Relaxed structures from a DFT study of these cases:
- the reaction Si* + Hdmae(g) → Si(dmae)* + H* (on O) (dmae = 2-dimethylaminoethoxide) at a top Si atom (originally bonded to 4 O) on amorphous SiO2 with 1.4 free OH per nm²
- a top Si atom (originally bonded to 4 O) carrying 1 dmae (the surface has 1 H on its O atoms; dmae = 2-dimethylaminoethoxide) on amorphous SiO2 with 1.4 free OH per nm²

They can include metastable forms and reference structures, such as a clean host or a free molecule. Learned potentials proposed many of the starting structures, and made any amorphous part.

A slab (C4H19NO59Si29), relaxed in r2SCAN+rVV10 with the first 34 atoms held:
112
Lattice="12.0481 0 0 -0.1842 12.0409 0 0 0 30" pbc="T T F"
H 6.495 8.504 6
H 1.397 2.37 6.221
H 5.891 4.253 6.189
H 11.44 11.547 6.235
O 0.269 11.591 6.618
O 0.771 2.226 6.933
O 8.161 3.645 7.092
H 10.633 4.226 7.212
Si 6.606 3.958 7.436
Si 6.571 8.685 7.449
Si 0.771 0.764 7.654
O 7.192 10.182 7.744
H 2.94 4.14 7.884
Si 9.444 3.98 8.027
O 5.941 2.668 8.148
O 7.549 7.546 8.092
O 5.076 8.57 8.086
O 2.237 0.405 8.21
O 6.488 5.182 8.481
O 9.145 0.083 8.704
O 11.695 0.874 8.784
O 9.067 5.368 8.81
O 3.884 10.753 8.875
O 9.703 2.679 8.951
Si 7.654 6.183 8.968
Si 7.948 10.878 9.001
Si 3.326 0.06 9.346
Si 10.2 1.178 9.301
Si 4.285 9.267 9.312
O 8.806 9.659 9.647
O 2.968 8.441 9.835
O 6.863 11.426 10.101
O 5.329 9.28 10.562
O 2.308 11.819 10.685
Si 2.969 4.295 9.379
Si 5.338 2.505 9.619
O 2.96 5.882 9.622
O 4.469 1.152 9.656
O 4.351 3.716 10.005
O 1.754 3.607 10.229
O 6.678 2.58 10.503
O 7.323 6.443 10.526
Si 2.828 7.073 10.681
O 10.441 1.095 10.881
Si 9.186 9.483 11.257
O 1.425 6.909 11.489
Si 7.686 2.51 11.734
O 9.139 3.231 11.679
O 4.103 7.136 11.698
O 10.666 9.991 11.663
Si 7.152 11.596 11.683
Si 1.349 3.338 11.789
O 8.996 7.952 11.777
O 8.102 0.954 11.938
O 11.784 3.196 11.883
Si 5.041 8.45 11.947
Si 10.452 2.282 11.982
Si 7.668 7.036 11.98
O 8.103 10.367 12.081
Si 2.063 0.286 12.175
O 2.023 1.926 12.263
O 6.453 7.958 12.539
O 0.411 11.752 12.554
O 1.795 4.64 12.709
O 5.91 11.747 12.707
Si 1.175 6.168 12.927
O 4.285 9.429 12.949
O 6.854 3.037 12.987
Si 11.358 10.631 13.007
O 7.805 5.853 13.07
O 2.98 11.772 13.239
O 10.397 1.553 13.398
O 11.695 5.888 13.416
O 0.165 9.438 13.731
O 1.751 7.256 14.01
Si 3.713 10.521 13.982
O 10.186 11.232 13.965
Si 6.181 12.001 14.327
Si 9.462 0.592 14.4
H 11.973 2.502 14.48
Si 7.139 2.664 14.538
O 9.594 4.772 14.596
Si 8.085 5.349 14.581
O 7.787 11.714 14.577
Si 1.312 8.721 14.656
O 8.564 2.008 14.836
Si 11.075 5.368 14.83
O 2.592 9.718 14.828
O 6.047 1.486 14.867
O 4.967 11.059 14.912
O 7.113 4.173 15.181
H 0.342 0.25 15.334
C -0.012 2.849 15.509
H 7.412 7.316 15.46
O -0.039 4.272 15.572
O 8.066 6.628 15.604
H 0.951 2.546 15.921
O 10.935 6.626 15.87
H 10.019 6.917 15.993
N 10.492 0.838 16.076
H 11.302 11.001 16.145
C 11.734 0.017 16.17
H 9.985 2.881 16.159
H 0.089 7.84 16.246
O 0.774 8.527 16.163
C 10.873 2.286 16.343
H 9.101 11.419 17.007
H 0.188 0.257 17.11
C 9.583 0.411 17.179
H 8.703 1.049 17.178
H 11.131 2.341 17.404
H 10.106 0.492 18.132

A slab (C4H19NO59Si29), relaxed in r2SCAN+rVV10 with the first 34 atoms held:
112
Lattice="12.0481 0 0 -0.1842 12.0409 0 0 0 30" pbc="T T F"
H 6.495 8.504 6
H 1.397 2.37 6.221
H 5.891 4.253 6.189
H 11.44 11.547 6.235
O 0.269 11.591 6.618
O 0.771 2.226 6.933
O 8.161 3.645 7.092
H 10.633 4.226 7.212
Si 6.606 3.958 7.436
Si 6.571 8.685 7.449
Si 0.771 0.764 7.654
O 7.192 10.182 7.744
H 2.94 4.14 7.884
Si 9.444 3.98 8.027
O 5.941 2.668 8.148
O 7.549 7.546 8.092
O 5.076 8.57 8.086
O 2.237 0.405 8.21
O 6.488 5.182 8.481
O 9.145 0.083 8.704
O 11.695 0.874 8.784
O 9.067 5.368 8.81
O 3.884 10.753 8.875
O 9.703 2.679 8.951
Si 7.654 6.183 8.968
Si 7.948 10.878 9.001
Si 3.326 0.06 9.346
Si 10.2 1.178 9.301
Si 4.285 9.267 9.312
O 8.806 9.659 9.647
O 2.968 8.441 9.835
O 6.863 11.426 10.101
O 5.329 9.28 10.562
O 2.308 11.819 10.685
Si 2.99 4.291 9.38
Si 5.353 2.5 9.624
O 2.98 5.879 9.622
O 4.472 1.152 9.66
O 4.374 3.718 10.008
O 1.785 3.597 10.234
O 6.7 2.57 10.502
O 7.319 6.438 10.523
Si 2.823 7.071 10.675
O 10.41 1.065 10.879
Si 9.179 9.482 11.253
O 1.401 6.903 11.45
O 9.156 3.206 11.739
O 4.085 7.146 11.708
O 10.666 9.979 11.651
Si 7.143 11.598 11.686
Si 7.689 2.514 11.753
O 11.778 3.153 11.789
Si 1.332 3.322 11.779
O 8.998 7.952 11.762
Si 5.052 8.44 11.947
O 8.089 0.952 11.965
Si 10.467 2.239 12.002
Si 7.691 7.014 11.976
O 8.093 10.364 12.079
Si 2.055 0.279 12.174
O 2.011 1.916 12.278
O 6.458 7.924 12.542
O 0.415 11.719 12.556
O 1.724 4.639 12.706
O 5.895 11.758 12.708
Si 1.109 6.17 12.884
O 6.837 3.064 12.985
O 7.883 5.832 13.05
O 4.327 9.424 12.973
Si 11.342 10.618 12.997
O 2.971 11.754 13.237
O 10.466 1.447 13.385
O 11.617 5.975 13.383
O 0.149 9.421 13.741
O 1.755 7.255 13.948
Si 3.734 10.528 13.978
O 10.166 11.169 13.967
Si 6.364 0.001 14.325
Si 9.459 0.557 14.376
Si 7.202 2.712 14.525
O 11.32 3.668 14.642
Si 1.33 8.707 14.58
O 7.776 11.718 14.564
Si 7.951 5.579 14.663
O 8.626 2.026 14.757
Si 11.092 5.265 14.773
O 2.607 9.694 14.824
O 6.105 1.53 14.884
H 6.872 7.506 14.907
O 4.957 11.106 14.921
H 0.354 1.998 15.001
O 9.525 5.553 15.018
O 7.24 4.195 15.197
O 7.212 6.789 15.448
H 0.216 -0.001 15.57
C 11.853 2.752 15.569
N 10.336 0.697 16.127
O 11.953 5.754 16.051
O 0.72 8.424 16.087
H 0.518 3.268 16.219
H 0.112 6.697 16.153
H 10.993 10.794 16.192
C 11.315 11.824 16.311
C 10.793 2.107 16.468
H 9.908 2.737 16.482
H 1.361 8.516 16.796
H 8.814 11.339 16.976
H 8.465 0.99 17.065
C 9.318 0.322 17.152
H 11.72 11.981 17.313
H 11.187 2.028 17.485
H 9.763 0.411 18.145

A slab (C4H19NO59Si29), relaxed in r2SCAN+rVV10 with the first 34 atoms held:
112
Lattice="12.0481 0 0 -0.1842 12.0409 0 0 0 30" pbc="T T F"
H 6.495 8.504 6
H 1.397 2.37 6.221
H 5.891 4.253 6.189
H 11.44 11.547 6.235
O 0.269 11.591 6.618
O 0.771 2.226 6.933
O 8.161 3.645 7.092
H 10.633 4.226 7.212
Si 6.606 3.958 7.436
Si 6.571 8.685 7.449
Si 0.771 0.764 7.654
O 7.192 10.182 7.744
H 2.94 4.14 7.884
Si 9.444 3.98 8.027
O 5.941 2.668 8.148
O 7.549 7.546 8.092
O 5.076 8.57 8.086
O 2.237 0.405 8.21
O 6.488 5.182 8.481
O 9.145 0.083 8.704
O 11.695 0.874 8.784
O 9.067 5.368 8.81
O 3.884 10.753 8.875
O 9.703 2.679 8.951
Si 7.654 6.183 8.968
Si 7.948 10.878 9.001
Si 3.326 0.06 9.346
Si 10.2 1.178 9.301
Si 4.285 9.267 9.312
O 8.806 9.659 9.647
O 2.968 8.441 9.835
O 6.863 11.426 10.101
O 5.329 9.28 10.562
O 2.308 11.819 10.685
Si 2.988 4.291 9.381
Si 5.353 2.501 9.624
O 2.966 5.878 9.633
O 4.47 1.154 9.659
O 4.374 3.72 10.007
O 1.783 3.592 10.231
O 6.701 2.568 10.499
O 7.329 6.43 10.528
Si 2.822 7.076 10.68
O 10.41 1.064 10.879
Si 9.178 9.485 11.252
O 1.401 6.924 11.465
O 10.663 9.992 11.633
O 9.156 3.206 11.738
O 4.085 7.146 11.711
Si 7.14 11.596 11.686
Si 7.69 2.511 11.751
O 11.779 3.152 11.79
Si 1.333 3.32 11.777
O 9.003 7.955 11.764
Si 5.054 8.441 11.949
O 8.091 0.95 11.965
Si 10.467 2.237 12
Si 7.698 7.014 11.981
O 8.087 10.359 12.079
Si 2.055 0.28 12.174
O 2.019 1.92 12.279
O 6.457 7.912 12.543
O 0.405 11.741 12.546
O 1.727 4.644 12.7
O 5.89 11.761 12.701
Si 1.102 6.17 12.881
O 6.835 3.065 12.979
O 4.331 9.424 12.975
Si 11.347 10.62 12.982
O 7.909 5.838 13.065
O 2.965 11.75 13.237
O 10.462 1.46 13.393
O 11.604 5.931 13.363
O 0.165 9.419 13.689
O 10.164 11.171 13.949
O 1.704 7.216 14.004
Si 3.714 10.515 13.983
Si 6.167 12.035 14.32
Si 9.452 0.551 14.369
Si 7.19 2.706 14.52
O 11.431 3.647 14.64
Si 1.293 8.705 14.62
O 7.768 11.718 14.556
Si 11.09 5.223 14.747
Si 7.963 5.564 14.673
O 8.617 2.028 14.755
O 2.586 9.682 14.808
O 6.093 1.526 14.876
O 4.946 11.101 14.915
H 0.386 1.946 15.043
O 9.537 5.466 15.045
H 6.827 7.456 14.958
O 7.217 4.193 15.191
O 7.302 6.802 15.478
C 11.885 2.712 15.593
H 0.019 12.011 15.568
H 0.777 5.823 16.026
N 10.324 0.686 16.119
O 11.864 5.866 16.05
O 0.723 8.514 16.124
H 10.973 10.777 16.194
H 0.544 3.201 16.271
H 0.122 7.767 16.253
C 11.299 11.804 16.309
H 9.905 2.733 16.44
C 10.783 2.093 16.46
H 8.797 11.329 16.959
C 9.302 0.312 17.142
H 8.45 0.981 17.055
H 11.704 11.959 17.311
H 11.145 2.021 17.489
H 9.746 0.393 18.135
